Relaxed surfaces of YRhSi (Pnma)

Miller indices refer to the conventional cell with roughly a = 6.9 Å, b = 4.2 Å, c = 7.4 Å. A slab's termination, or an adsorbate's site, needn't be the most stable one. Unless it was free, the lattice is the bulk crystal's, which may come from another functional.

A (101) slab (12 Rh, 12 Si and 12 Y atoms), relaxed in r2SCAN:
36
Lattice="4.2283 0 0 0 10.1155 0 0 0 28.5127" pbc="T T F"
Y 1.057 4.33 7.639
Y 3.171 9.287 7.682
Si 3.171 2.149 7.784
Rh 1.057 7.354 8.384
Si 3.171 6.256 8.615
Rh 1.057 1.635 8.785
Rh 3.171 3.781 9.579
Si 1.057 9.309 9.731
Rh 3.171 8.12 10.363
Si 1.057 3.084 10.736
Y 3.171 1.015 10.807
Y 1.057 6.055 10.784
Y 3.171 4.009 12.685
Si 3.171 7.006 12.716
Y 1.057 9.068 12.7
Rh 1.057 2.002 13.134
Si 3.171 0.839 13.771
Rh 1.057 6.303 13.835
Si 1.057 3.86 14.741
Rh 3.171 8.511 14.678
Rh 3.171 2.697 15.379
Y 1.057 0.69 15.828
Y 3.171 5.746 15.813
Si 1.057 7.808 15.797
Y 1.057 3.684 17.705
Y 3.171 8.759 17.728
Si 3.171 1.615 17.777
Rh 1.057 6.695 18.149
Si 3.171 5.506 18.782
Rh 1.057 0.918 18.934
Rh 3.171 3.064 19.727
Si 1.057 8.558 19.898
Rh 3.171 7.461 20.129
Si 1.057 2.55 20.729
Y 1.057 5.528 20.831
Y 3.171 0.369 20.874

A (211) slab (20 Rh, 20 Si and 20 Y atoms), relaxed in r2SCAN:
60
Lattice="8.5246 0 0 -4.1946 10.0724 0 0 0 27.2482" pbc="T T F"
Rh -1.058 8.424 8.149
Si 5.446 3.295 8.152
Y 7.078 0.938 8.413
Y 0.915 5.979 8.459
Y 3.401 1.102 8.558
Si 1.255 3.085 8.616
Y 5.717 6.185 8.646
Si -3.285 9.167 8.661
Rh 3.306 4.312 8.762
Rh 3.21 7.812 8.883
Si 1.076 8.811 9.237
Rh -0.916 3.579 9.524
Rh 0.953 1.189 10.127
Si 3.413 6.042 10.475
Si -0.911 5.596 10.913
Y -1.393 8.538 10.927
Y 4.923 3.483 10.977
Rh 5.184 0.246 11.134
Rh 1.223 7.154 11.084
Si 7.347 1.815 11.207
Y 3.652 8.937 11.293
Y 1.461 3.902 11.355
Si 3.03 1.318 11.679
Rh 5.471 6.237 12.057
Rh -1.162 3.823 12.646
Si 1.223 8.724 12.983
Y 0.697 1.195 13.499
Y 2.868 6.269 13.492
Si -2.988 8.266 13.502
Rh -0.907 9.864 13.576
Y 5.73 1.481 13.749
Rh 3.14 2.885 13.672
Si 5.221 4.483 13.746
Y -0.636 6.48 13.756
Si 1.01 4.025 14.266
Rh 3.394 8.926 14.602
Rh 5.286 6.512 15.191
Si 3.397 1.359 15.57
Y 0.772 8.847 15.893
Si 7.605 0.861 16.042
Y -1.419 3.812 15.956
Rh 1.244 2.43 16.114
Rh 1.009 5.595 16.165
Y 3.626 4.211 16.321
Si 3.144 7.153 16.335
Y -2.69 9.266 16.271
Si -1.18 6.707 16.773
Rh 5.474 1.487 17.121
Rh 3.149 9.17 17.724
Si 1.157 3.938 18.011
Rh -0.977 4.937 18.365
Rh -1.073 8.437 18.487
Si 5.518 3.582 18.587
Y 5.04 6.564 18.602
Si 0.977 9.664 18.632
Y 3.026 1.575 18.69
Y -0.651 1.739 18.835
Y 1.318 6.77 18.789
Rh 3.291 4.325 19.1
Si -3.213 9.454 19.096

A (112) slab (16 Rh, 16 Si and 16 Y atoms), relaxed in r2SCAN:
48
Lattice="8.0877 0 0 -3.6665 10.3324 0 0 0 24.4187" pbc="T T F"
Y 2.597 2.142 7.936
Si -1.378 5.483 7.916
Y 0.863 7.269 7.936
Si 3.794 8.308 8.038
Rh -2.938 10.272 8.034
Rh 5.985 3.273 8.429
Rh 0.65 4.357 8.609
Y 3.845 5.379 8.647
Y 5.691 0.246 8.665
Si -0.762 9.63 8.826
Si -0.127 2.065 8.925
Rh -2.181 7.538 8.886
Si 4.413 2.856 10.19
Rh 2.903 7.743 10.238
Si 1.559 5.708 10.469
Y -3.098 9.92 10.65
Y -1.361 4.667 10.709
Rh 3.699 0.64 10.861
Rh 6.577 1.772 11.017
Si 5.053 7.048 11.201
Y 1.611 2.879 11.258
Y -0.186 7.962 11.262
Si 2.08 9.852 11.509
Rh 3.642 5.043 11.599
Rh 0.779 5.29 12.82
Si 2.342 0.481 12.909
Y 4.607 2.371 13.156
Si -0.632 3.284 13.218
Y 2.81 7.453 13.161
Rh -2.156 8.56 13.402
Rh 0.722 9.692 13.558
Y 5.782 5.665 13.709
Y 7.519 0.412 13.769
Si 2.862 4.624 13.95
Rh 1.518 2.589 14.181
Si 0.008 7.476 14.229
Rh 6.603 2.794 15.533
Si 4.548 8.268 15.494
Si 5.183 0.702 15.592
Y 0.576 4.953 15.772
Rh 3.771 5.975 15.81
Y -1.27 10.086 15.754
Rh -1.564 7.059 15.99
Rh 7.36 0.061 16.385
Si 0.627 2.024 16.381
Y 3.558 3.064 16.483
Si 5.799 4.849 16.502
Y 1.824 8.191 16.482

A (203) slab (24 Rh, 24 Si and 24 Y atoms), relaxed in r2SCAN with the first 30 atoms held:
72
Lattice="4.2283 0 0 0 25.4353 0 0 0 28.7881" pbc="T T F"
Rh 3.171 8.908 11.882
Si 3.171 22.588 12.257
Si 3.171 1.225 12.49
Y 1.057 11.384 12.539
Y 3.171 19.658 12.831
Si 1.057 4.381 12.879
Si 1.057 8.454 13.113
Y 3.171 6.429 13.544
Rh 1.057 22.133 13.488
Rh 3.171 3.363 13.707
Rh 1.057 17.765 13.669
Y 1.057 14.698 13.832
Rh 3.171 24.429 13.888
Si 3.171 12.674 14.263
Y 1.057 1.47 14.545
Si 3.171 16.746 14.496
Y 3.171 9.743 14.837
Si 1.057 19.902 14.886
Si 1.057 23.974 15.119
Rh 1.057 12.219 15.494
Y 3.171 21.95 15.55
Rh 1.057 7.85 15.675
Rh 3.171 18.883 15.713
Y 1.057 4.783 15.838
Rh 3.171 14.515 15.894
Si 3.171 2.759 16.27
Si 3.171 6.831 16.503
Y 1.057 16.99 16.552
Y 3.171 25.264 16.843
Si 1.057 9.987 16.892
Y 1.057 18.899 7.837
Rh 1.057 21.948 8.017
Si 3.171 16.825 8.411
Si 3.171 20.966 8.445
Y 3.171 13.894 8.857
Si 1.057 24.085 9.048
Rh 1.057 16.516 9.496
Y 3.171 0.776 9.621
Rh 3.171 23.196 9.708
Y 1.057 9.07 9.777
Rh 3.171 18.794 9.839
Rh 1.057 12.149 9.927
Si 3.171 7.052 10.366
Si 3.171 11.125 10.39
Y 1.057 21.214 10.553
Y 3.171 4.182 10.824
Si 1.057 14.326 10.868
Si 1.057 18.316 11.133
Rh 1.057 6.675 11.47
Y 3.171 16.306 11.575
Rh 1.057 2.246 11.679
Rh 3.171 13.289 11.729
Y 1.057 24.634 11.864
Si 1.057 14.115 17.137
Rh 3.171 8.974 17.446
Rh 1.057 2.321 17.559
Y 3.171 11.983 17.565
Rh 1.057 23.376 17.659
Y 1.057 20.363 17.759
Rh 3.171 4.583 17.904
Si 3.171 18.325 18.23
Y 1.057 7.235 18.534
Si 3.171 22.302 18.533
Y 3.171 15.511 18.848
Si 1.057 0.113 18.996
Si 1.057 4.279 18.99
Rh 1.057 18.01 19.321
Rh 3.171 24.51 19.451
Y 3.171 2.183 19.578
Rh 3.171 20.107 19.877
Y 1.057 22.813 20.528
Si 1.057 19.869 20.816

A (302) slab (24 Rh, 24 Si and 24 Y atoms), relaxed in r2SCAN:
72
Lattice="4.2283 0 0 0 26.139 0 0 0 28.2367" pbc="T T F"
Si 3.171 2.865 7.862
Y 1.057 5.06 8.094
Rh 1.057 2.248 8.777
Si 1.057 25.858 8.894
Y 3.171 9.835 9.146
Y 1.057 22.871 9.199
Si 3.171 6.698 9.494
Rh 1.057 7.824 9.474
Rh 3.171 24.639 9.622
Si 3.171 12.729 9.77
Rh 3.171 4.172 9.936
Y 1.057 14.876 9.946
Y 3.171 1.138 10.422
Rh 1.057 12.031 10.656
Y 3.171 19.775 10.716
Si 1.057 3.222 10.925
Si 1.057 9.481 11.179
Si 3.171 16.601 11.232
Rh 1.057 17.713 11.163
Si 3.171 22.788 11.339
Y 1.057 6.135 11.611
Rh 3.171 8.183 11.584
Rh 3.171 14.019 11.817
Y 1.057 24.929 11.892
Rh 1.057 21.991 12.291
Y 3.171 11.066 12.569
Si 1.057 13.098 12.833
Si 1.057 19.443 12.768
Y 3.171 3.777 12.939
Rh 1.057 1.702 13
Si 3.171 0.451 13.305
Y 1.057 16.041 13.336
Rh 3.171 18.171 13.251
Rh 3.171 23.979 13.638
Si 3.171 6.728 13.691
Y 1.057 8.743 14.092
Y 3.171 21.033 14.145
Si 1.057 23.048 14.545
Rh 1.057 5.797 14.599
Si 1.057 3.186 14.932
Y 3.171 13.735 14.901
Rh 1.057 11.605 14.986
Rh 3.171 1.935 15.236
Y 1.057 25.999 15.297
Si 3.171 16.678 15.404
Si 3.171 10.333 15.469
Y 1.057 18.71 15.668
Rh 3.171 7.785 15.946
Y 3.171 4.846 16.344
Rh 1.057 15.757 16.419
Y 3.171 23.641 16.626
Rh 1.057 21.593 16.653
Si 1.057 6.988 16.898
Si 1.057 13.174 17.005
Rh 3.171 12.063 17.073
Si 3.171 20.295 17.058
Si 3.171 0.415 17.312
Y 1.057 10.001 17.521
Rh 3.171 17.744 17.58
Y 1.057 2.499 17.814
Y 3.171 14.9 18.291
Rh 1.057 25.604 18.3
Si 1.057 17.047 18.467
Rh 1.057 5.137 18.615
Si 1.057 23.078 18.742
Rh 3.171 21.951 18.763
Y 3.171 6.905 19.037
Y 1.057 19.941 19.09
Si 3.171 3.918 19.342
Rh 3.171 1.389 19.46
Y 3.171 24.716 20.143
Si 1.057 0.772 20.374

A (212) slab (20 Rh, 20 Si and 20 Y atoms), relaxed in r2SCAN:
60
Lattice="10.1155 0 0 4.699 9.8471 0 0 0 25.9136" pbc="T T F"
Si 8.691 3.163 7.851
Y 10.614 5.41 7.943
Y 8.777 0.347 8.316
Si 1.57 0.311 8.497
Rh 7.547 5.124 8.495
Rh 10.885 2.617 8.689
Y 5.541 7.358 8.753
Si 12.674 7.374 9.016
Rh 3.165 5.076 9.061
Y 3.703 2.178 9.224
Rh 6.801 2.416 9.219
Si 5.528 4.491 9.509
Si 8.572 6.879 9.705
Y 10.431 9.218 9.958
Rh 7.425 8.969 10.358
Si 11.791 3.947 10.514
Y 8.789 4.038 10.626
Rh 10.996 6.415 10.57
Rh 13.2 8.671 10.999
Y 0.643 1.209 11.141
Si 7.773 1.168 11.078
Rh 6.657 6.062 11.175
Y 3.695 5.817 11.62
Si 5.55 8.168 11.688
Si 3.856 0.667 11.897
Y 5.695 3.023 12.115
Rh 2.689 2.772 12.555
Y 8.71 7.597 12.624
Si 11.719 7.619 12.638
Rh 6.355 0.166 12.766
Rh 8.46 2.419 13.148
Si 7.795 4.813 13.275
Y 10.804 4.834 13.289
Rh 6.709 9.66 13.359
Y 13.818 9.409 13.798
Si 10.958 1.917 14.017
Si 3.848 4.264 14.226
Y 5.703 6.615 14.294
Rh 12.856 6.37 14.739
Y 4.056 1.375 14.773
Si 7.041 1.417 14.836
Rh 6.313 3.761 14.914
Rh 8.517 6.016 15.344
Y 10.724 8.393 15.288
Si 7.722 8.485 15.399
Rh 1.973 3.463 15.556
Y 9.082 3.214 15.956
Si 10.942 5.553 16.209
Si 3.87 7.941 16.405
Rh 8.014 0.169 16.694
Y 0.996 0.407 16.69
Si 6.839 5.058 16.898
Rh 6.233 7.356 16.853
Y 3.857 5.074 17.16
Rh 8.629 9.815 17.225
Si 3.129 2.274 17.417
Rh 11.966 7.308 17.419
Y 6.037 2.238 17.598
Y 8.899 7.022 17.971
Si 10.823 9.269 18.062

A (010) slab (12 Rh, 12 Si and 12 Y atoms), relaxed in r2SCAN:
36
Lattice="6.8944 0 0 0 7.4021 0 0 0 25.8708" pbc="T T F"
Si 2.088 0.957 7.617
Si 5.535 2.744 7.617
Y 3.412 4.963 7.727
Y 6.859 6.14 7.727
Rh 4.416 0.641 7.822
Rh 0.969 3.06 7.822
Rh 5.71 4.259 9.622
Rh 2.263 6.844 9.622
Si 1.334 4.402 9.746
Si 4.781 6.702 9.746
Y 6.893 1.429 9.869
Y 3.446 2.272 9.869
Y 3.415 5.133 11.82
Y 6.862 5.97 11.82
Rh 4.512 0.53 11.935
Si 2.046 0.728 11.894
Si 5.493 2.973 11.894
Rh 1.065 3.171 11.935
Rh 5.829 4.232 13.936
Rh 2.382 6.872 13.936
Si 1.401 4.429 13.976
Si 4.848 6.674 13.976
Y 0.032 1.432 14.051
Y 3.48 2.269 14.051
Y 3.448 5.13 16.001
Y 0.001 5.973 16.001
Si 2.113 0.7 16.124
Si 5.561 3.001 16.124
Rh 4.631 0.558 16.249
Rh 1.184 3.143 16.249
Rh 5.926 4.342 18.049
Rh 2.478 6.761 18.049
Y 0.035 1.262 18.143
Y 3.482 2.439 18.143
Si 1.36 4.658 18.254
Si 4.807 6.445 18.254

A (102) slab (16 Rh, 16 Si and 16 Y atoms), relaxed in r2SCAN with the first 20 atoms held:
48
Lattice="4.2283 0 0 0 15.6499 0 0 0 28.9853" pbc="T T F"
Si 3.171 1.447 11.862
Y 3.171 6.744 12.24
Si 3.171 13.029 12.153
Rh 3.171 3.723 12.795
Y 3.171 10.196 13.097
Rh 1.057 12.735 13.432
Rh 3.171 15.063 13.534
Y 1.057 1.953 13.869
Rh 1.057 8.426 14.172
Y 1.057 5.405 14.726
Si 1.057 14.77 14.814
Si 3.171 7.522 15.123
Si 1.057 10.702 15.104
Si 3.171 3.453 15.414
Y 3.171 12.818 15.501
Rh 3.171 9.798 16.056
Y 3.171 0.62 16.358
Rh 1.057 3.16 16.693
Rh 3.171 5.488 16.795
Y 1.057 8.028 17.13
Rh 1.057 11.887 8.014
Y 1.057 8.861 8.211
Si 3.171 10.977 8.57
Si 1.057 14.128 8.774
Si 3.171 6.94 9.043
Y 3.171 0.648 9.062
Rh 3.171 13.331 9.544
Y 3.171 4.154 9.811
Rh 1.057 6.704 10.181
Rh 3.171 9.018 10.251
Y 1.057 11.473 10.632
Rh 1.057 2.332 10.906
Y 1.057 15.008 11.503
Si 1.057 8.681 11.587
Si 1.057 4.592 11.8
Rh 1.057 14.453 17.413
Y 1.057 11.492 17.899
Si 1.057 5.243 18.081
Si 3.171 13.493 18.421
Si 1.057 1.098 18.457
Si 3.171 9.541 18.631
Y 3.171 3.176 18.771
Rh 3.171 0.134 19.035
Y 3.171 6.828 19.601
Rh 1.057 9.357 19.75
Rh 3.171 11.501 20.046
Y 1.057 14.264 20.34
Si 1.057 11.388 21.003

A (013) slab (20 Rh, 20 Si and 20 Y atoms), relaxed in r2SCAN:
60
Lattice="6.8944 0 0 0 14.6866 0 0 0 24.582" pbc="T T F"
Y 3.549 6.887 7.663
Y 6.793 14.23 7.663
Si 5.56 2.329 7.978
Si 4.781 9.673 7.978
Rh 5.887 4.73 8.189
Si 1.364 4.927 8.247
Rh 4.455 12.073 8.189
Si 2.083 12.27 8.247
Y 3.402 0.191 8.265
Rh 0.967 2.489 8.308
Y 0.046 7.535 8.265
Rh 2.48 9.833 8.308
Y 3.457 3.364 9.71
Y 6.885 10.707 9.71
Si 4.863 5.95 10.015
Si 5.478 13.294 10.015
Rh 5.803 1.016 10.064
Rh 4.539 8.359 10.064
Si 1.424 1.168 10.23
Rh 2.44 6.101 10.249
Si 2.023 8.512 10.23
Rh 1.008 13.444 10.249
Y 0.041 3.766 10.606
Y 3.407 11.109 10.606
Y 6.89 7.073 11.893
Y 3.451 14.416 11.893
Si 4.811 2.342 12.153
Rh 4.509 4.814 12.161
Si 5.53 9.685 12.153
Rh 5.833 12.158 12.161
Rh 2.386 2.49 12.422
Si 2.083 4.962 12.429
Rh 1.061 9.833 12.422
Si 1.364 12.306 12.429
Y 0.004 0.231 12.689
Y 3.443 7.575 12.689
Y 6.854 3.538 13.976
Y 3.488 10.881 13.976
Rh 4.455 1.203 14.333
Rh 5.887 8.546 14.333
Si 5.47 6.136 14.352
Si 4.871 13.479 14.352
Rh 1.091 6.288 14.518
Rh 2.356 13.632 14.518
Si 2.031 1.354 14.567
Si 1.416 8.697 14.567
Y 3.438 3.94 14.872
Y 0.01 11.283 14.872
Si 5.531 2.377 16.335
Rh 5.927 4.815 16.274
Y 3.493 7.113 16.317
Si 4.811 9.72 16.335
Rh 4.415 12.158 16.274
Y 6.849 14.456 16.317
Rh 1.008 2.574 16.393
Rh 2.439 9.918 16.393
Si 1.334 4.975 16.604
Si 2.113 12.318 16.604
Y 3.345 0.417 16.919
Y 0.102 7.76 16.919

A (121) slab (24 Rh, 24 Si and 24 Y atoms), relaxed in r2SCAN:
72
Lattice="10.1155 0 0 -0.7175 10.9402 0 0 0 26.2562" pbc="T T F"
Y 0.9 3.279 7.689
Y 0.555 9.053 7.721
Si 8.074 3.228 7.781
Rh 7.546 8.508 8.055
Si 3.973 1.854 8.199
Si 5.535 7.14 8.36
Rh 3.156 7.685 8.403
Y 9.047 0.537 8.68
Rh 6.305 1.731 8.671
Y 8.665 6.008 8.708
Si 1.633 5.861 8.818
Rh 2.008 0.768 8.873
Y 5.616 4.236 9.382
Y 5.358 9.821 9.374
Si 2.445 9.569 9.72
Rh 2.72 3.635 9.818
Si 8.638 8.736 10.023
Rh 8.534 3.112 10.173
Rh 0.844 7.767 10.291
Si 0.813 2.236 10.4
Rh 6.676 7.216 10.569
Y 3.687 6.769 10.801
Si 7.111 1.296 10.869
Y 4.1 1.283 10.999
Y 0.651 4.957 11.516
Si 7.74 4.973 11.484
Y 0.315 10.471 11.561
Rh 7.385 10.06 11.698
Si 3.883 4.009 11.952
Rh 3.111 9.419 12.063
Rh 6.363 3.134 12.337
Si 5.529 8.647 12.273
Rh 1.987 2.536 12.608
Si 1.586 7.587 12.681
Y 8.689 7.556 12.683
Y 9.112 2.07 12.847
Y 5.702 5.852 13.41
Si 3.113 0.334 13.575
Y 6.125 0.365 13.573
Rh 2.712 5.385 13.648
Rh 8.452 4.787 13.919
Si 8.568 10.214 13.983
Rh 0.871 9.442 14.193
Si 0.816 3.912 14.304
Rh 6.712 8.801 14.559
Y 4.048 2.965 14.74
Y 3.667 8.391 14.695
Si 7.074 2.949 14.772
Y 0.599 6.639 15.257
Si 7.703 6.625 15.388
Y 1.012 1.152 15.456
Rh 8.138 0.706 15.687
Si 3.886 5.685 15.856
Rh 3.855 0.154 15.965
Rh 6.28 4.81 16.083
Si 5.459 10.126 16.234
Rh 1.979 4.286 16.438
Si 1.536 9.292 16.536
Y 9.199 3.685 16.874
Y 8.739 9.041 16.882
Si 3.066 2.06 17.438
Rh 2.691 7.154 17.383
Y 6.149 1.913 17.548
Rh 8.509 6.191 17.585
Y 5.767 7.384 17.577
Rh 1.543 0.236 17.853
Si 9.279 0.781 17.897
Si 0.726 6.068 18.057
Rh 6.551 10.354 18.201
Si 6.741 4.693 18.475
Y 3.426 9.809 18.535
Y 3.798 4.642 18.567

A (011) slab (12 Rh, 12 Si and 12 Y atoms), relaxed in r2SCAN:
36
Lattice="6.8944 0 0 0 8.5246 0 0 0 25.8794" pbc="T T F"
Y 6.878 1.425 7.862
Y 3.464 5.687 7.862
Si 2.049 3.364 8.832
Si 1.398 7.627 8.832
Rh 4.457 3.048 8.88
Rh 5.885 7.31 8.88
Si 4.758 0.801 9.716
Si 5.583 5.063 9.716
Rh 2.352 1.139 9.84
Rh 1.095 5.401 9.84
Y 6.856 2.747 10.97
Y 3.486 7.009 10.97
Y 3.477 3.512 11.397
Y 6.864 7.774 11.397
Rh 4.526 0.939 12.269
Si 2.061 1.108 12.296
Rh 5.815 5.201 12.269
Si 1.386 5.37 12.296
Si 5.508 3.155 13.584
Rh 1.079 3.324 13.611
Si 4.834 7.417 13.584
Rh 2.368 7.586 13.611
Y 0.03 0.75 14.482
Y 3.417 5.013 14.482
Y 3.409 1.516 14.909
Y 0.038 5.778 14.909
Rh 5.799 3.123 16.04
Rh 4.542 7.386 16.04
Si 1.311 3.462 16.164
Si 2.136 7.724 16.164
Si 5.496 0.898 17.048
Rh 1.009 1.214 16.999
Si 4.846 5.16 17.048
Rh 2.438 5.477 16.999
Y 3.431 2.837 18.017
Y 0.016 7.099 18.017
